Relaxed surfaces of SbInO3 (Pnma)

Miller indices refer to the conventional cell with roughly a = 6.0 Å, b = 7.9 Å, c = 5.4 Å. A slab's termination, or an adsorbate's site, needn't be the most stable one. Unless it was free, the lattice is the bulk crystal's, which may come from another functional.

A (001) slab (8 In, 24 O and 8 Sb atoms), relaxed in r2SCAN:
40
Lattice="6.158 0 0 0 8.0075 0 0 0 24.2514" pbc="T T F"
O 4.834 0.534 7.222
O 4.834 3.469 7.222
O 2.738 6.006 7.336
Sb 0.759 6.006 7.532
Sb 6.038 2.002 7.629
In 3.2 4.013 8.249
In 3.2 7.998 8.249
O 1.103 4.478 8.757
O 1.103 7.534 8.757
O 2.711 2.002 8.989
O 5.892 2.002 9.696
O 4.257 4.577 10.034
O 4.257 7.434 10.034
In 0.044 0.027 10.621
In 0.044 3.977 10.621
Sb 3.011 6.006 10.787
Sb 3.147 2.002 10.927
O 1.959 0.484 11.537
O 1.959 3.52 11.537
O 0.31 6.006 11.53
O 5.038 0.484 12.714
O 5.038 3.52 12.714
O 3.389 6.006 12.722
Sb 0.068 2.002 13.324
Sb 6.09 6.006 13.464
In 3.123 0.027 13.63
In 3.123 3.977 13.63
O 1.178 4.577 14.217
O 1.178 7.434 14.217
O 2.813 2.002 14.555
O 5.79 2.002 15.262
O 4.182 4.478 15.494
O 4.182 7.534 15.494
In 0.121 4.013 16.002
In 0.121 7.998 16.002
Sb 2.959 2.002 16.623
Sb 3.838 6.006 16.72
O 5.817 6.006 16.915
O 1.755 0.534 17.03
O 1.755 3.469 17.03
